Relaxed structures: amorphous SiO2/HfO2 with an oxide layer of 75% Ag and 25% Eu

Each slab has the added oxide between SiO2 below and HfO2 above. Learned potentials melted, quenched and relaxed it. DFT then relaxed only its middle, for up to 12 steps.

A slab (Ag6Eu2Hf24O102Si24), relaxed in r2SCAN:
158
Lattice="10.5 0 0 0 10.5 0 0 0 29" pbc="T T F"
O 8.241 4.316 5.337
O 5.349 4.508 5.469
O 0.232 5.026 5.456
O 10.277 2.437 5.858
O 2.716 5.594 5.87
O 0.695 7.567 5.927
Si 9.689 3.949 6.042
O 0.072 10.287 6.105
Si 6.854 4.629 6.152
O 8.18 1.117 6.299
Si 1.188 6.043 6.274
O 2.595 9.152 6.285
Si 3.985 4.705 6.395
O 5.634 1.477 6.518
O 3.477 3.138 6.634
Si 0.996 9.025 6.593
Si 9.772 1.103 6.657
O 6.851 6.189 6.661
O 5.046 8.304 7.098
Si 7.044 1.832 7.213
Si 4.295 1.884 7.331
O 6.988 3.467 7.303
Si 3.743 9.258 7.435
O 3.729 0.395 7.648
O 4.532 5.652 7.645
Si 5.669 6.847 7.601
O 9.613 4.097 7.67
O 0.929 5.877 7.885
O 0.747 9.041 8.204
O 9.845 1.242 8.308
O 7.288 1.22 8.71
O 4.702 2.615 8.715
Si 10.188 5.199 8.708
O 3.22 8.6 8.828
O 8.946 6.193 8.993
O 6.398 7.083 9.026
Si 1.787 9.065 9.545
Si 5.905 1.784 9.6
Si 9.98 1.285 9.89
Si 7.721 6.685 9.915
O 0.197 4.625 10.102
O 5.17 0.52 10.312
O 0.868 2.081 10.287
O 9.822 10.246 10.285
O 2.464 10.303 10.44
O 6.492 2.983 10.453
O 0.789 8.252 10.615
O 8.449 7.928 10.734
O 8.887 2.102 10.765
Si 0.903 3.525 11.043
O 7.169 5.549 10.965
Si 9.801 8.849 11.084
Si 3.806 0.389 11.264
O 2.362 4.083 11.435
Si 6.567 4.139 11.553
O 3.62 1.93 11.741
O 5.035 4.245 12.078
Si 8.954 2.567 12.322
Si 3.608 3.428 12.337
O 10.42 3.377 12.388
O 7.705 3.577 12.607
Ag 6.545 7.828 12.556
O 9.616 9.262 12.625
O 4.081 10.018 12.586
Ag 2.443 8.791 13.102
Ag 3 6.066 13.232
O 9.035 1.305 13.296
O 7.122 9.976 13.313
Si 8.68 10.219 13.584
O 4.985 7.152 13.82
O 1.043 7.392 13.765
O 3.247 3.625 13.863
Ag 0.525 4.486 14.204
Eu 5.366 9.958 14.683
O 9.026 9.832 15.099
Ag 5.505 3.008 15.303
Si 1.237 7.214 15.372
Hf 4.731 6.739 15.721
O 2.843 7.279 15.655
Ag 2.618 3.041 15.815
O 0.616 5.781 15.828
O 5.557 1.051 16.056
O 5.621 5.022 16.12
O 0.429 0.824 16.214
O 5.739 8.361 16.214
O 0.535 8.506 16.191
Si 10.154 9.932 16.252
O 1.823 2.929 17.775
O 9.565 9.83 17.792
O 9.689 2.947 18.02
O 4.405 3.042 17.992
O 6.913 3.007 17.961
Eu 0.525 4.881 18.018
O 4.731 6.631 17.982
O 1.881 6.772 18.037
O 6.918 10.153 18.041
Hf 5.658 4.624 18.148
O 9.701 6.776 18.071
O 4.357 10.107 18.085
Hf 5.749 1.32 18.238
Hf 0.577 1.397 18.245
O 1.572 10.045 18.23
Hf 5.662 8.574 18.294
Hf 0.634 8.27 18.518
O 7.298 5.077 19.216
O 7.276 8.155 19.442
Hf 8.365 3.101 19.454
Hf 8.348 10.11 19.518
Hf 3.11 3.084 19.555
Hf 3.199 6.579 19.551
Hf 8.539 6.582 19.621
Hf 3.048 10.125 19.622
O 2.096 4.824 19.67
O 1.974 1.421 19.8
O 7.267 1.35 19.759
O 9.78 1.17 19.897
O 4.6 4.819 19.946
O 4.535 1.346 19.983
O 9.704 4.812 20.018
O 2.044 8.294 19.983
O 4.545 8.344 19.999
O 9.775 8.423 20.059
O 3.382 3.086 21.657
O 8.632 3.079 21.658
O 3.381 6.581 21.657
O 8.631 6.583 21.657
O 3.38 10.079 21.656
O 8.63 10.082 21.658
O 0.662 3.08 21.853
O 5.91 3.081 21.855
O 0.66 6.577 21.854
O 5.91 6.582 21.852
O 0.658 10.079 21.854
O 5.911 10.082 21.854
Hf 4.798 1.33 22.138
Hf 10.047 1.331 22.14
Hf 4.796 4.832 22.14
Hf 10.047 4.828 22.14
Hf 4.796 8.332 22.139
Hf 10.046 8.328 22.139
Hf 2.134 3.08 23.243
Hf 7.384 3.08 23.244
Hf 2.134 6.578 23.243
Hf 7.382 6.581 23.242
Hf 2.133 10.079 23.241
Hf 7.385 10.081 23.244
O 3.43 1.332 23.609
O 8.681 1.334 23.615
O 3.43 4.834 23.616
O 8.678 4.832 23.612
O 3.431 8.33 23.614
O 8.682 8.331 23.616
O 0.989 1.33 23.666
O 6.238 1.33 23.669
O 0.987 4.829 23.67
O 6.237 4.832 23.667
O 0.989 8.329 23.664
O 6.239 8.333 23.666

A slab (Ag6Eu2Hf24O102Si24), relaxed in r2SCAN:
158
Lattice="10.5 0 0 0 10.5 0 0 0 29" pbc="T T F"
O 6.974 1.133 5.353
O 4.211 0.313 5.533
O 9.504 0.503 5.543
O 8.792 3.213 5.543
O 1.548 0.157 5.577
Si 8.408 1.641 5.941
O 10.424 8.464 6.071
Si 5.689 0.572 6.203
Si 2.854 0.858 6.249
O 9.564 5.928 6.191
Si 0.152 10.073 6.236
O 3.076 2.492 6.324
Si 8.686 4.574 6.488
O 7.142 5.053 6.469
O 6.045 9.573 6.698
Si 9.586 7.378 6.968
O 4.683 4.481 7.086
O 8.088 7.968 7.067
O 5.433 1.809 7.24
Si 4.251 2.934 7.386
Si 5.97 5.375 7.533
O 8.391 1.663 7.576
O 5.741 6.997 7.612
Si 6.633 8.383 7.61
O 2.651 0.529 7.859
O 0.504 2.255 7.914
O 0.215 10.229 7.872
O 9.149 4.119 7.982
Ag 3.013 5.622 8.251
Si 9.465 2.589 8.378
Si 1.196 0.878 8.493
O 10.138 7.206 8.501
O 3.826 2.789 8.925
O 6.43 4.784 8.969
O 6.766 9.087 9.053
O 2.064 6.877 9.587
Si 0.596 7.456 9.791
O 9.679 2.548 10.005
O 1.254 0.841 10.092
O 6.407 0.946 10.241
O 0.673 9.017 10.155
Si 3.536 3.109 10.51
Si 5.804 4.931 10.497
Si 6.709 9.855 10.476
O 4.176 4.633 10.572
Ag 3.925 7.396 10.75
O 1.965 3.051 10.843
Si 0.405 2.431 11.177
O 6.57 3.651 11.153
O 6.033 6.345 11.158
O 10.371 6.796 11.158
O 8.037 9.556 11.293
Si 6.172 2.053 11.44
O 4.51 2.208 11.448
Ag 8.012 7.137 11.388
O 5.445 9.232 11.377
Si 0.825 10.12 11.357
O 0.021 0.967 11.979
Ag 8.52 4.211 12.142
O 2.262 9.936 12.14
O 0.023 3.468 12.375
O 10.382 9.09 12.519
O 7.228 1.746 12.592
Si 0.185 7.482 12.626
O 1.763 7.467 13.003
Si 5.336 9.315 13.012
Eu 8.64 0.085 13.245
O 5.194 0.401 13.392
Si 2.445 8.91 13.404
O 4.01 8.528 13.489
O 9.783 6.756 13.748
O 6.628 8.752 13.812
Ag 1.008 2.796 14.187
Si 5.827 0.876 14.823
O 1.837 9.548 14.763
O 10.078 0.567 14.972
O 7.433 0.71 15.05
Si 9.781 7.069 15.387
O 8.792 8.413 15.506
Si 1.009 0.176 15.595
O 5.28 2.193 15.564
Ag 5.565 4.415 15.722
O 1.88 1.544 15.814
O 5.265 10.158 15.829
O 0.85 6.974 15.877
Hf 6.771 8.517 15.874
O 5.614 6.796 16.066
O 8.94 5.998 16.268
Eu 8.802 0.908 16.993
O 0.637 10.341 17.187
O 7.071 9.934 17.363
Hf 5.208 0.984 17.51
O 3.406 0.101 17.715
Hf 1.668 6.892 17.746
O 3.467 7.976 17.696
O 6.96 2.166 17.762
O 0.013 2.432 17.767
O 3.698 2.563 17.778
Hf 1.901 1.483 17.938
O 7.094 7.512 17.918
Hf 5.023 6.649 17.993
O 10.401 7.956 17.952
O 3.201 5.502 18.195
Hf 8.956 6.537 18.202
O 0.389 5.487 18.494
O 5.598 4.858 18.756
O 8.498 4.793 18.969
O 8.868 10.297 19.105
Hf 3.744 3.85 19.249
Hf 7.131 9.144 19.245
O 5.379 10.307 19.238
Hf 7.033 3.422 19.283
Hf 10.341 3.701 19.256
Hf 3.504 9.308 19.264
Hf 0.102 9.366 19.335
O 1.725 0.078 19.531
O 1.826 2.929 19.615
O 5.205 7.799 19.708
O 1.804 7.923 19.682
O 5.25 2.571 19.849
O 8.747 7.81 19.846
O 8.783 2.511 19.861
O 0.031 3.789 21.412
O 3.524 3.789 21.409
O 7.035 3.787 21.412
O 0.03 9.038 21.405
O 3.527 9.037 21.404
O 7.035 9.037 21.406
O 0.028 1.261 21.607
O 3.526 1.26 21.604
O 7.031 1.26 21.601
O 0.027 6.508 21.605
O 3.53 6.509 21.605
O 7.028 6.508 21.601
Hf 1.777 2.376 21.896
Hf 5.278 2.374 21.888
Hf 8.78 2.378 21.894
Hf 1.777 7.623 21.887
Hf 5.279 7.624 21.889
Hf 8.778 7.625 21.887
Hf 0.027 5.038 22.998
Hf 3.527 5.038 22.996
Hf 7.028 5.04 22.995
Hf 0.028 10.285 22.992
Hf 3.527 10.285 22.991
Hf 7.03 10.289 22.991
O 1.777 0.931 23.422
O 5.279 0.933 23.414
O 8.778 0.935 23.421
O 1.78 3.742 23.372
O 5.275 3.743 23.36
O 8.783 3.743 23.37
O 1.777 6.185 23.419
O 5.28 6.185 23.422
O 8.774 6.187 23.419
O 1.78 8.989 23.361
O 5.279 8.992 23.36
O 8.781 8.992 23.362

A slab (Ag6Eu2Hf24O102Si24), relaxed in r2SCAN:
158
Lattice="10.5 0 0 0 10.5 0 0 0 29" pbc="T T F"
O 3.003 5.303 5.344
O 2.218 7.992 5.377
O 0.328 6.162 5.577
O 0.389 10.054 5.614
O 3.007 0.001 5.906
O 3.948 2.685 5.897
Si 1.937 6.441 5.882
O 8.006 0.011 6.035
O 5.602 4.932 6.124
O 9.13 8.247 6.103
Si 1.809 9.397 6.139
Si 4.059 4.326 6.189
O 8.254 5.712 6.341
Si 9.46 9.825 6.398
Si 9.542 6.713 6.455
Si 3.913 1.186 6.616
O 5.473 0.71 6.772
Si 6.841 5.403 7.121
Si 6.946 0.243 7.278
O 2.064 6.485 7.507
O 3.537 4.511 7.67
O 1.465 8.93 7.702
O 6.519 6.773 7.944
O 9.767 10.467 7.888
O 10.076 6.903 7.981
O 3.166 1.264 8.062
O 6.835 9.361 8.148
O 7.665 1.368 8.229
O 7.048 4.171 8.176
Si 1.074 7.456 8.342
Si 9.141 1.09 8.904
Si 6.793 7.977 9.003
O 10.055 2.446 9.14
Si 3.321 4.71 9.303
O 4.425 10.064 9.325
Si 4.064 1.142 9.432
O 5.418 2.098 9.395
Si 6.227 3.553 9.479
O 1.956 3.84 9.604
O 8.232 7.829 9.66
O 4.872 4.428 9.844
O 1.529 7.683 9.831
O 5.686 7.884 10.134
Si 0.529 3.251 10.206
O 8.608 0.425 10.37
O 3.184 5.979 10.379
O 10.041 4.471 10.623
Si 4.926 9.229 10.6
O 7.323 3.815 10.666
O 3.22 1.306 10.798
Si 2.587 7.362 10.998
Si 8.642 7.698 11.209
O 10.138 8.2 11.29
O 3.678 8.537 11.335
O 5.952 10.274 11.303
O 0.91 2.235 11.415
Si 8.619 4.562 11.457
O 8.281 6.173 11.635
Si 7.598 10.461 11.601
Si 2.014 1.129 11.906
O 1.355 10.139 11.903
O 7.845 8.866 12.044
Ag 5.242 5.204 12.13
O 1.761 7.458 12.392
Si 0.67 8.732 12.419
O 7.647 0.923 12.869
O 8.83 3.885 12.856
O 2.639 1.442 13.352
O 5.754 3.559 13.822
O 10.436 8.802 13.807
Ag 5.713 0.503 13.907
Eu 7.779 2.783 14.345
O 4.564 5.839 14.28
Ag 7.983 8.947 14.486
Si 2.991 1.824 14.924
Si 4.771 4.301 14.887
Ag 6.656 6.521 14.945
O 3.41 3.394 14.961
O 4.239 0.86 15.438
Ag 3.525 7.331 15.429
Eu 0.238 7.582 15.621
O 9.078 1.546 15.707
O 8.651 6.776 15.711
O 1.628 1.631 15.809
O 8.772 4.097 15.972
O 1.016 4.73 16.245
O 2.226 8.809 16.203
O 6.943 10.01 16.166
O 5.477 4.463 16.325
Hf 10.434 3.03 16.417
O 10.165 9.56 16.532
Hf 8.618 0.159 17.15
Hf 1.512 10.319 17.22
Hf 5.324 0.192 17.294
Hf 8.57 5.53 17.401
O 3.401 5.924 17.721
O 6.842 6.698 17.692
O 10.354 6.691 17.742
O 6.826 1.399 17.789
O 10.448 1.379 17.814
O 3.365 0.784 17.91
Hf 1.568 5.354 18.122
O 9.999 4.033 18.249
Hf 5.283 5.34 18.185
O 7.245 4.312 18.515
O 5.515 9.174 18.475
O 8.556 9.158 18.757
O 1.909 3.556 18.899
O 1.15 9.272 18.852
O 4.822 3.61 19.081
Ag 3.366 8.437 19.24
Hf 6.904 7.909 19.312
Hf 3.376 2.188 19.412
Hf 6.745 2.613 19.402
Hf 10.29 7.925 19.396
Hf 0.005 2.506 19.478
O 8.616 1.761 19.837
O 1.321 6.517 19.817
O 5.36 6.572 19.831
O 8.593 6.717 19.818
O 5.168 1.288 19.905
O 1.589 1.331 19.966
O 3.36 2.601 21.515
O 6.857 2.602 21.512
O 10.358 2.603 21.512
O 3.361 7.848 21.499
O 10.367 7.849 21.496
O 6.864 7.852 21.498
O 3.362 0.074 21.703
O 6.861 0.075 21.707
O 10.364 0.075 21.7
O 3.364 5.319 21.698
O 6.862 5.322 21.691
O 10.363 5.321 21.696
Hf 1.612 1.19 21.994
Hf 5.111 1.191 21.999
Hf 8.613 1.191 21.996
Hf 1.614 6.436 21.979
Hf 5.113 6.438 21.977
Hf 8.613 6.439 21.977
Hf 3.363 3.854 23.097
Hf 6.862 3.857 23.092
Hf 10.361 3.855 23.094
Hf 3.362 9.097 23.087
Hf 6.863 9.1 23.088
Hf 10.364 9.098 23.084
O 5.116 7.806 23.45
O 8.615 7.806 23.45
O 1.608 2.556 23.469
O 5.114 2.559 23.472
O 8.61 2.561 23.468
O 1.613 4.999 23.512
O 5.114 5.003 23.513
O 8.609 5.005 23.511
O 1.612 7.8 23.455
O 1.612 10.243 23.516
O 5.109 10.246 23.521
O 8.615 10.247 23.517

A slab (Ag6Eu2Hf24O102Si24), relaxed in r2SCAN:
158
Lattice="10.5 0 0 0 10.5 0 0 0 29" pbc="T T F"
O 5.545 3.432 5.424
O 0.218 3.483 5.419
O 7.656 1.917 5.493
O 2.867 2.865 5.458
O 0.972 0.906 5.556
O 0.403 8.743 5.613
O 8.999 10.304 5.612
O 10.279 6.094 5.73
O 8.203 4.44 5.829
Si 1.363 2.436 5.946
Si 7.058 3.302 6.041
O 2.228 7.192 6.142
Si 0.024 10.211 6.134
Si 9.795 4.607 6.18
Si 4.264 2.882 6.304
Si 7.805 0.562 6.358
Si 0.621 7.326 6.353
O 6.435 10.212 6.354
O 4.045 9.175 6.603
O 4.459 1.349 6.832
Si 5.028 10.358 7.136
Si 3.308 7.849 7.151
O 4.31 6.599 7.441
O 1.403 2.57 7.568
O 6.815 3.069 7.612
O 4.238 3.925 7.561
O 10.083 4.404 7.791
O 0.079 10.281 7.772
O 8.265 0.832 7.903
O 0.199 7.421 7.938
O 2.075 5.135 7.973
Si 3.682 5.298 8.195
Si 1.043 3.939 8.368
O 2.537 8.238 8.54
O 5.268 10.115 8.715
Si 9.358 0.05 8.824
Si 7.282 2.853 9.134
O 8.665 9.133 9.228
Si 1.137 7.892 9.261
O 8.354 3.701 9.831
O 3.929 5.571 9.78
O 6.313 8.197 9.804
O 1.374 3.507 9.918
O 6.368 1.877 9.951
O 9.779 0.863 10.115
Si 5.088 9.213 10.07
O 3.846 2.218 10.161
O 0.644 9.143 10.177
Si 7.825 8.313 10.316
O 1.662 6.793 10.39
O 3.928 8.201 10.56
O 1.755 0.997 10.809
Si 2.374 2.505 10.815
Si 3.286 6.726 10.761
O 8.212 6.795 10.869
Si 0.456 0.072 10.987
Si 5.109 1.533 10.963
O 5.07 10.41 11.137
Ag 9.018 4.069 11.842
O 7.76 8.898 11.861
O 2.569 3.091 12.302
O 3.532 6.326 12.307
O 5.255 2.08 12.427
Si 7.658 7.316 12.381
O 10.469 10.434 12.494
Ag 1.185 4.845 12.745
O 6.11 6.961 12.668
Ag 9.976 1.902 13.311
O 5.245 4.573 13.326
Si 4.873 6.108 13.297
O 8.697 6.867 13.509
Ag 1.605 0.203 13.832
Hf 4.15 2.906 13.905
O 9.835 3.942 13.914
Ag 7.562 3.459 14.237
O 3.124 1.352 14.791
O 4.443 6.614 14.801
Si 8.62 7.563 15.012
O 3.067 4.255 15.067
O 9.444 8.926 15.055
O 5.669 2.55 15.16
O 7.037 7.773 15.279
O 1.969 6.424 15.601
O 5.064 10.165 15.618
Ag 1.353 8.381 15.735
Si 3.426 5.685 15.772
Eu 0.418 4.832 15.932
O 9.129 6.396 16.051
Hf 3.224 0.148 16.368
O 8.067 1.989 16.401
O 1.23 10.385 16.362
Hf 6.175 1.235 16.534
Hf 5.85 8.519 16.633
Eu 9.371 10.388 16.737
O 7.09 9.957 17.108
O 4.258 5.55 17.176
O 3.883 8.833 17.464
O 4.283 1.369 17.552
O 1.565 4.848 17.74
O 9.54 4.669 17.806
O 10.08 1.767 17.9
O 9.342 8.35 17.859
Hf 8.399 6.461 18.055
O 6.49 7.158 18.064
Hf 8.397 3.005 18.214
O 7.107 4.711 18.511
O 6.669 1.877 18.557
Hf 5.2 5.381 18.907
O 1.609 7.404 19.211
O 1.585 10.032 19.192
Hf 3.203 8.575 19.315
Hf 0.586 4.648 19.357
Hf 0.597 1.32 19.527
Hf 4.95 1.668 19.457
Hf 0.014 8.546 19.455
O 1.603 3.006 19.677
O 4.489 3.556 19.722
O 9.465 6.674 19.8
O 4.228 6.871 19.848
O 9.48 3.227 19.921
O 4.168 10.35 19.925
O 9.608 10.36 19.916
O 0.255 1.571 21.534
O 5.504 1.57 21.532
O 0.256 5.072 21.535
O 5.506 5.072 21.535
O 0.256 8.57 21.534
O 5.506 8.57 21.535
O 2.977 1.569 21.729
O 8.227 1.568 21.728
O 2.977 5.067 21.729
O 8.228 5.068 21.73
O 2.978 8.566 21.73
O 8.227 8.568 21.73
Hf 4.091 3.317 22.017
Hf 9.342 3.317 22.018
Hf 4.092 6.818 22.019
Hf 9.341 6.819 22.018
Hf 4.09 10.318 22.017
Hf 9.341 10.318 22.017
Hf 1.505 1.566 23.118
Hf 6.754 1.566 23.118
Hf 1.505 5.066 23.12
Hf 6.756 5.066 23.119
Hf 1.506 8.565 23.119
Hf 6.755 8.566 23.118
O 0.209 3.32 23.492
O 2.651 3.316 23.543
O 5.46 3.32 23.49
O 7.901 3.316 23.542
O 0.209 6.822 23.494
O 2.65 6.814 23.542
O 5.459 6.821 23.493
O 7.9 6.816 23.542
O 0.209 10.32 23.491
O 2.651 10.316 23.54
O 5.459 10.322 23.491
O 7.901 10.316 23.54

A slab (Ag6Eu2Hf24O102Si24), relaxed in r2SCAN:
158
Lattice="10.5 0 0 0 10.5 0 0 0 28" pbc="T T F"
O 1.528 5.65 5.154
O 10.086 7.745 5.254
O 7.409 8.107 5.342
O 4.692 8.739 5.295
O 2.846 0.21 5.403
O 0.362 1.265 5.429
O 2.357 2.89 5.356
O 3.949 4.829 5.779
Si 0.961 7.053 5.836
O 2.122 8.178 5.774
O 8.904 10.155 5.823
Si 1.901 1.433 5.918
Si 2.369 4.428 5.909
Si 8.849 8.543 5.975
Si 3.306 9.261 6.002
O 8.444 2.309 6.055
O 6.804 4.389 6.068
Si 5.981 8.136 6.105
Si 9.491 1.085 6.275
Si 5.364 5.053 6.549
O 5.612 6.641 6.589
Si 8.04 3.655 6.878
O 9.398 4.539 7.13
O 1.598 4.3 7.365
O 0.579 6.617 7.353
O 6.166 9.104 7.413
O 8.875 8.168 7.549
O 1.927 1.31 7.55
O 3.611 9.394 7.601
O 9.86 1.13 7.862
Si 0.256 5.11 7.868
O 5.057 4.369 7.98
O 7.438 3.297 8.355
Si 4.966 9.235 8.492
Si 0.757 1.27 8.667
Si 6.106 3.871 9.094
Si 9.043 7.704 9.077
O 0.458 2.704 9.326
O 8.694 6.109 9.281
O 5.41 0.024 9.424
O 0.47 5.233 9.422
O 4.644 7.943 9.503
Ag 8.471 10.451 9.65
O 7.59 8.069 9.841
O 10.351 8.241 9.84
O 0.924 0.305 9.935
O 5.472 2.636 9.928
O 6.381 5.222 9.964
Si 0.209 3.931 10.347
Si 7.442 6.42 10.301
Si 5.628 1.141 10.603
Si 3.864 7.281 10.833
O 3.519 5.663 10.926
O 2.42 8.026 10.865
O 7.167 1.127 11.201
O 9.399 4.056 11.208
Si 0.803 8.017 11.236
O 1.468 3.926 11.353
Si 0.664 0.45 11.582
O 4.533 0.919 11.764
O 9.669 1.092 11.831
O 7.419 6.513 11.886
Si 2.787 4.626 11.987
O 0.326 6.759 12.03
O 4.938 7.433 12.072
O 0.61 9.419 12.075
O 1.935 1.215 12.218
O 3.738 3.292 12.151
Ag 6.036 3.667 12.151
Si 8.213 1.504 12.534
Si 3.412 1.754 12.662
Si 6.196 6.788 12.955
O 7.949 2.99 13.142
Eu 10.297 4.864 13.133
O 2.241 5.122 13.403
O 7.739 0.454 13.673
O 5.909 5.344 13.655
O 0.058 2.795 13.943
O 6.678 7.842 14.067
O 3.702 1.701 14.232
Ag 2.596 6.953 14.253
O 8.616 5.844 14.357
O 2.709 9.04 14.564
Ag 4.814 8.785 14.803
Hf 7.299 4.36 14.893
O 9.796 8.551 15.235
O 6.331 2.577 15.402
Hf 7.144 0.667 15.529
Hf 8.198 7.462 15.543
Hf 1.093 9.326 15.579
Hf 0.179 2.5 15.79
O 1.295 0.742 16.049
Hf 4.158 2.428 16.067
O 1.901 3.501 16.057
O 9.13 3.941 16.127
O 6.756 5.721 16.24
O 8.887 1.057 16.334
O 6.956 9.23 16.303
O 5.269 0.658 16.622
O 4.585 4.223 16.717
O 2.075 6.184 17.123
O 8.927 6.688 17.24
O 1.726 9.119 17.4
O 3.193 2.178 17.839
Hf 2.109 4.391 17.825
Hf 5.484 5.698 17.842
O 4.998 7.682 17.805
Hf 5.629 9.653 17.941
O 0.363 2.159 18.02
Hf 8.926 4.786 17.963
Hf 1.872 0.651 18.147
O 8.092 2.891 18.326
Hf 9.056 1.228 18.399
Ag 9.677 8.288 18.427
Ag 5.835 2.544 18.604
Eu 2.787 7.586 18.595
O 0.273 4.809 18.755
O 3.744 10.053 18.799
O 7.29 10.381 18.797
O 3.734 5.208 18.891
O 7.105 5.194 18.851
O 0.088 10.311 18.907
O 1.986 1.175 20.481
O 5.487 1.173 20.483
O 8.989 1.176 20.482
O 1.989 6.423 20.481
O 5.488 6.423 20.478
O 8.987 6.425 20.48
O 1.992 3.897 20.677
O 5.49 3.897 20.678
O 8.99 3.898 20.676
O 1.994 9.148 20.679
O 5.49 9.147 20.678
O 8.99 9.149 20.677
Hf 0.241 5.012 20.963
Hf 3.741 5.011 20.965
Hf 7.24 5.012 20.964
Hf 0.242 10.262 20.965
Hf 3.743 10.262 20.968
Hf 7.24 10.262 20.967
Hf 1.99 2.425 22.066
Hf 5.49 2.426 22.067
Hf 8.991 2.426 22.066
Hf 1.991 7.675 22.065
Hf 5.49 7.674 22.065
Hf 8.989 7.676 22.065
O 0.241 1.13 22.438
O 3.738 1.134 22.438
O 7.24 1.133 22.438
O 0.239 6.38 22.435
O 3.742 6.383 22.435
O 7.238 6.382 22.435
O 0.24 3.571 22.488
O 3.741 3.575 22.495
O 7.241 3.574 22.492
O 0.241 8.82 22.488
O 3.741 8.824 22.497
O 7.24 8.823 22.493

A slab (Ag6Eu2Hf24O102Si24), relaxed in r2SCAN:
158
Lattice="10.5 0 0 0 10.5 0 0 0 29" pbc="T T F"
O 2.196 9.582 5.499
O 3.457 1.497 5.638
O 4.907 9.695 5.657
O 2.229 6.995 5.784
O 3.56 4.339 5.881
O 10.252 8.343 6.014
Si 3.481 10.419 6.069
Si 1.383 8.343 6.218
O 7.583 8.795 6.269
Si 2.72 5.62 6.548
Si 3.714 2.834 6.568
Si 6.082 9.27 6.734
O 10.402 2.577 6.779
O 9.355 0.16 6.854
O 1.267 4.969 6.868
Si 9.071 9.065 6.925
O 5.261 2.635 7.088
O 6.335 0.138 7.549
Si 0.986 3.529 7.542
Si 9.438 1.567 7.635
O 5.471 8.047 7.598
O 2.467 2.821 7.665
O 3.37 10.364 7.709
O 7.912 2.169 7.787
O 3.667 6.087 7.794
O 1.453 8.596 7.824
Si 6.341 1.71 7.904
O 9.073 8.654 8.514
Si 4.519 7.212 8.606
Si 2.511 9.425 8.727
O 0.241 3.894 8.916
O 10.253 1.353 9.029
O 9.43 6.233 9.254
O 3.45 8.221 9.317
O 6.01 1.694 9.476
O 5.551 6.521 9.578
Si 9.173 7.717 9.848
O 1.773 10.319 9.844
Si 10.166 4.977 9.993
O 5.986 4.138 10.233
Si 0.614 0.835 10.268
Ag 2.812 3.638 10.446
O 7.779 8.007 10.629
Si 5.883 2.618 10.797
Si 5.34 5.487 10.806
O 0.965 5.585 10.784
O 9.09 4.314 10.999
O 10.414 7.906 10.976
O 1.121 2.173 11.101
O 3.853 5.403 11.303
O 4.489 2.35 11.505
O 5.164 8.392 11.574
O 10.311 0.334 11.653
O 7.223 2.515 11.733
Si 1.098 6.933 11.725
O 2.49 7.74 11.809
Si 6.674 7.8 11.828
O 6.401 6.149 11.936
Si 8.335 3.578 12.255
Si 0.266 1.74 12.476
Si 3.893 8.067 12.624
Ag 4.001 0.747 12.67
Ag 9.124 9.32 12.841
O 9.502 2.608 12.871
Ag 2.97 4.223 13.213
O 0.803 6.444 13.229
O 7.272 8.291 13.234
O 7.868 4.519 13.479
O 3.628 9.399 13.512
O 1.195 1.576 13.732
O 4.503 7.032 13.714
O 5.013 4.143 13.893
Hf 6.054 5.667 14.153
O 1.026 4.083 14.55
Si 0.89 5.77 14.754
Ag 4.999 2.334 14.964
Si 1.077 2.498 15.139
O 9.902 5.974 15.308
Ag 8.598 7.772 15.274
Eu 4.866 9.115 15.383
O 2.114 6.276 15.641
Eu 8.719 4.135 15.698
O 6.294 7.476 15.73
O 2.464 2.131 15.838
O 10.102 2.165 15.754
O 6.674 4.99 15.901
O 5.432 0.614 16.184
O 4.057 8.374 17.268
O 7.963 2.776 17.447
O 1.282 8.414 17.427
O 8.071 0.245 17.498
Hf 6.454 6.386 17.457
O 4.505 5.799 17.56
Hf 2.522 6.845 17.585
O 0.991 0.556 17.655
O 4.526 2.707 17.727
O 0.907 3.112 17.721
O 8.438 5.392 17.652
O 8.351 7.702 17.727
Hf 6.334 1.46 17.775
Hf 9.734 1.457 17.878
Hf 2.588 1.815 17.858
O 0.513 6.042 17.944
Si 9.513 6.548 18.48
O 3.065 0.076 18.898
Hf 4.436 4.267 19.025
Hf 8.024 9.294 18.999
Hf 1.139 9.471 18.994
O 6.099 10.387 18.98
O 6.303 5.12 19.125
O 2.658 5.314 19.055
Hf 4.483 9.122 19.088
Hf 7.971 3.986 19.172
Hf 0.902 4.372 19.218
O 6.226 7.889 19.342
O 9.746 10.387 19.267
O 9.651 2.676 19.538
O 9.815 7.859 19.546
O 2.754 7.984 19.543
O 6.388 2.597 19.562
O 2.693 2.858 19.589
O 9.556 5.32 19.706
O 0.989 3.854 21.201
O 4.488 3.853 21.203
O 7.99 3.854 21.202
O 0.989 9.102 21.183
O 4.485 9.101 21.183
O 7.987 9.102 21.185
O 0.99 1.331 21.392
O 4.493 1.328 21.392
O 7.992 1.33 21.393
O 0.989 6.576 21.384
O 4.49 6.576 21.386
O 7.99 6.575 21.385
Hf 2.742 2.445 21.688
Hf 6.241 2.445 21.689
Hf 9.74 2.446 21.688
Hf 2.74 7.693 21.668
Hf 6.24 7.693 21.668
Hf 9.74 7.691 21.668
Hf 0.989 5.112 22.781
Hf 4.489 5.113 22.782
Hf 7.989 5.112 22.782
Hf 0.991 10.356 22.771
Hf 4.491 10.354 22.771
Hf 7.992 10.356 22.772
O 2.741 9.067 23.136
O 6.238 9.067 23.135
O 9.743 9.065 23.136
O 2.741 1.006 23.207
O 6.243 1.005 23.21
O 9.741 1.005 23.21
O 2.738 3.82 23.157
O 6.24 3.821 23.156
O 9.738 3.82 23.157
O 2.739 6.262 23.201
O 6.239 6.263 23.203
O 9.739 6.262 23.203
